Relaxed point defects in NbPdSi (Pnma)

Each is one defect in a periodic cell, named by the atoms that it adds and removes. Nearby atoms may have rearranged, and its site needn't be the most stable one. Unless it was free, the lattice is the bulk crystal's, which may come from another functional.

One Nb vacancy (Nb15Pd16Si16), relaxed in r2SCAN+rVV10:
47
Lattice="-6.4424 0 7.4305 -6.4424 0 -7.4305 6.4424 -7.4951 0" pbc="T T T"
Si -1.478 -6.558 -6.416
Nb -3.406 -4.701 -6.204
Nb -6.622 -0.951 -4.999
Si -4.713 -2.812 -4.675
Si 1.634 -6.558 -4.617
Pd -2.275 -2.816 -4.169
Pd -2.243 -6.558 -4.093
Pd -4.143 -4.687 -3.261
Pd -4.199 -0.93 -3.246
Si -1.618 -4.708 -2.758
Si -8.061 -0.914 -2.758
Si -1.75 -0.934 -2.752
Nb -6.26 -2.848 -2.488
Nb 0.182 -2.773 -2.488
Nb -3.051 -6.558 -1.222
Nb 3.431 -6.558 -1.202
Nb -3.048 -2.804 -1.237
Si -4.937 -4.683 -0.968
Si 1.473 -4.714 -0.993
Si -4.969 -0.907 -0.993
Pd -7.39 -4.682 -0.453
Pd -0.938 -4.667 -0.466
Pd -7.38 -0.954 -0.466
Pd -0.948 -0.939 -0.453
Pd -5.484 -6.558 0.445
Pd 0.956 -6.558 0.443
Pd -5.494 -2.798 0.454
Pd 0.949 -2.823 0.454
Si -1.487 -6.558 0.951
Si -7.958 -2.795 0.973
Si -1.515 -2.827 0.973
Nb -3.415 -4.701 1.245
Nb -9.857 -0.92 1.245
Nb -3.406 -0.92 1.226
Nb -6.622 -4.67 2.431
Nb -0.185 -4.687 2.495
Nb -6.627 -0.935 2.495
Si 1.73 -6.558 2.741
Si -4.713 -2.809 2.755
Pd -2.292 -6.558 3.256
Pd -2.275 -2.805 3.262
Pd -4.199 -4.691 4.184
Pd -4.143 -0.934 4.17
Si -1.75 -4.688 4.679
Nb 0.182 -6.558 4.943
Nb -3.048 -2.818 6.193
Si -4.937 -0.938 6.463
